Relaxed structures: Fddd TiGe2(111) on P6/mmm LaGa2(10-11)

4 cells of TiGe2(111) on 4 of LaGa2(10-11), with [01-1] along [2-1-1-3]; the film is strained by +1.5% and +0.9% in the plane and −0.4% along its normal. The learned potential PET-MAD placed the film on the substrate, for up to three pairs of terminations. DFT then relaxed up to 6 Å on each side of the interface, with the rest of the substrate held and the rest of the film rigid, and the same atoms of each slab alone.

The interface (40 Ga, 48 Ge, 20 La and 24 Ti atoms), relaxed in r2SCAN+rVV10:
132
Lattice="2.1416 5.7984 0 -14.991 5.7984 0 0 0 38.4" pbc="T T F"
Ga -6.431 4.109 7.039
Ga -2.148 4.109 7.039
Ga -12.856 9.908 7.039
Ga -8.573 9.908 7.039
La -4.288 1.901 7.281
La -0.005 1.901 7.281
La -10.712 7.7 7.281
La -6.429 7.7 7.281
Ga -12.856 5.195 7.691
Ga -8.573 5.195 7.691
Ga -4.29 5.195 7.691
Ga -0.006 5.195 7.691
Ga -2.147 1.163 9.544
Ga -12.855 6.962 9.544
Ga -8.572 6.962 9.544
Ga -4.288 6.962 9.544
La -10.703 4.467 10.194
La -6.42 4.467 10.194
La -2.137 4.467 10.194
La -12.845 10.266 10.194
Ga -4.288 1.968 10.531
Ga -0.005 1.968 10.531
Ga -10.713 7.766 10.531
Ga -6.43 7.766 10.531
Ga -8.566 3.556 12.448
Ga -4.283 3.556 12.448
Ga 0 3.556 12.448
Ga -10.708 9.355 12.448
La -2.142 1.053 12.924
La -12.849 6.851 12.924
La -8.566 6.851 12.924
La -4.283 6.851 12.924
Ga -10.708 4.347 13.399
Ga -6.425 4.347 13.399
Ga -2.142 4.347 13.399
Ga -12.849 10.146 13.399
Ga -10.719 5.968 15.25
Ga 0.008 0.206 15.267
Ga -6.417 5.958 15.262
Ga -2.118 5.965 15.29
La -8.572 3.42 15.78
La -4.316 3.441 15.79
La 0.059 3.434 15.759
La -10.713 9.228 15.808
Ga -12.845 6.723 16.247
Ga -8.574 6.685 16.191
Ga -4.268 6.721 16.188
Ga -2.117 0.851 16.344
Ga -2.111 2.84 17.825
Ga -6.415 2.605 17.988
Ga -8.515 8.332 18.029
Ga -12.807 8.307 18.218
La -6.348 5.843 18.572
La -10.692 5.905 18.59
La -2.107 5.996 18.78
La -0.018 0.245 18.902
Ga 0.06 3.7 18.879
Ga -10.594 9.468 18.9
Ga -4.252 3.519 19.034
Ga -8.546 3.575 18.996
Ge -8.571 6.946 20.303
Ge -1.84 2.817 20.434
Ge -4.275 7.505 20.475
Ge -12.811 7.211 20.827
Ge -12.005 9.651 20.929
Ge -7.64 9.252 21.229
Ge -4.994 4.67 21.257
Ge -0.148 6.093 21.343
Ti 0.52 3.587 21.645
Ti -11.827 4.989 21.725
Ti -4.133 2.217 21.776
Ti -6.605 6.719 21.848
Ti -7.14 3.354 22.646
Ti -2.306 4.721 22.646
Ti -9.75 7.774 22.577
Ti -14.674 6.176 22.678
Ge -8.918 5.317 22.793
Ge -1.539 2.197 23.017
Ge -4.122 6.591 23
Ge -11.618 9.542 23.289
Ge -11.994 6.459 23.805
Ge -4.528 3.493 23.946
Ge 0.29 4.882 23.93
Ge -7.193 7.941 23.95
Ge -6.404 5.334 24.255
Ge -1.58 6.721 24.286
Ge -13.946 8.161 24.254
Ge -9.054 9.727 24.262
Ge -1.908 3.526 25.24
Ge -9.399 6.449 25.164
Ge -4.574 7.887 25.234
Ge -12.121 10.811 25.339
Ti -1.108 1.027 25.578
Ti -8.543 3.998 25.555
Ti -3.755 5.386 25.568
Ti -11.261 8.282 25.554
Ti -4.075 2.219 26.548
Ti 0.744 3.669 26.548
Ti -11.57 5.118 26.548
Ti -6.752 6.568 26.548
Ge -5.949 4.041 26.819
Ge -1.131 5.491 26.819
Ge -13.445 6.94 26.819
Ge -8.626 8.39 26.819
Ge -1.434 2.326 27.84
Ge -8.929 5.225 27.84
Ge -4.111 6.675 27.84
Ge -11.606 9.574 27.84
Ge -3.336 4.149 28.168
Ge 1.482 5.599 28.168
Ge -10.832 7.049 28.168
Ge -6.013 8.498 28.168
Ge -6.325 5.363 28.97
Ge -1.506 6.813 28.97
Ge -13.82 8.262 28.97
Ge -9.002 9.712 28.97
Ti -5.522 2.828 29.464
Ti -0.703 4.277 29.464
Ti -13.017 5.727 29.464
Ti -8.199 7.177 29.464
Ti -1.088 1.116 30.36
Ti -8.584 4.015 30.36
Ti -3.765 5.465 30.36
Ti -11.261 8.364 30.36
Ge -2.851 3.073 30.765
Ge -10.347 5.972 30.765
Ge -5.528 7.422 30.765
Ge -13.024 10.321 30.765
Ge -6.279 4.894 31.403
Ge -1.46 6.343 31.403
Ge -13.774 7.793 31.403
Ge -8.956 9.243 31.403

The strained slab of Fddd TiGe2(111) alone (48 Ge and 24 Ti atoms), relaxed in r2SCAN+rVV10:
72
Lattice="2.1416 5.7984 0 -14.991 5.7984 0 0 0 24" pbc="T T F"
Ge -1.473 2.689 6.615
Ge -8.969 5.588 6.615
Ge -4.15 7.038 6.615
Ge -11.646 9.937 6.615
Ge -4.925 4.54 7.228
Ge -0.106 5.99 7.228
Ge -12.42 7.439 7.228
Ge -7.602 8.889 7.228
Ti -4.011 2.163 7.69
Ti 0.807 3.613 7.69
Ti -11.507 5.062 7.69
Ti -6.688 6.512 7.69
Ti -7.093 3.369 8.597
Ti -2.274 4.818 8.597
Ti -14.588 6.268 8.597
Ti -9.77 7.718 8.597
Ge -1.461 2.271 9.042
Ge -8.957 5.17 9.042
Ge -4.138 6.619 9.042
Ge -11.634 9.518 9.042
Ge -4.486 3.529 9.848
Ge 0.333 4.978 9.848
Ge -11.981 6.428 9.848
Ge -7.163 7.877 9.848
Ge -6.359 5.344 10.208
Ge -1.541 6.793 10.208
Ge -13.855 8.243 10.208
Ge -9.036 9.693 10.208
Ge -1.867 3.593 11.205
Ge -9.363 6.492 11.205
Ge -4.544 7.942 11.205
Ge -12.04 10.841 11.205
Ti -1.048 1.073 11.502
Ti -8.543 3.973 11.502
Ti -3.725 5.422 11.502
Ti -11.22 8.322 11.502
Ti -4.017 2.244 12.504
Ti 0.802 3.694 12.504
Ti -11.512 5.143 12.504
Ti -6.694 6.593 12.504
Ge -5.892 4.066 12.775
Ge -1.073 5.516 12.775
Ge -13.387 6.965 12.775
Ge -8.568 8.415 12.775
Ge -1.376 2.351 13.796
Ge -8.871 5.25 13.796
Ge -4.053 6.7 13.796
Ge -11.548 9.599 13.796
Ge -3.278 4.174 14.124
Ge 1.54 5.624 14.124
Ge -10.774 7.074 14.124
Ge -5.955 8.523 14.124
Ge -6.267 5.388 14.926
Ge -1.449 6.838 14.926
Ge -13.762 8.287 14.926
Ge -8.944 9.737 14.926
Ti -5.464 2.853 15.42
Ti -0.645 4.302 15.42
Ti -12.959 5.752 15.42
Ti -8.141 7.202 15.42
Ti -1.03 1.141 16.316
Ti -8.526 4.04 16.316
Ti -3.707 5.489 16.316
Ti -11.203 8.389 16.316
Ge -2.793 3.098 16.721
Ge -10.289 5.997 16.721
Ge -5.47 7.447 16.721
Ge -12.966 10.346 16.721
Ge -6.221 4.919 17.359
Ge -1.402 6.368 17.359
Ge -13.716 7.818 17.359
Ge -8.898 9.268 17.359
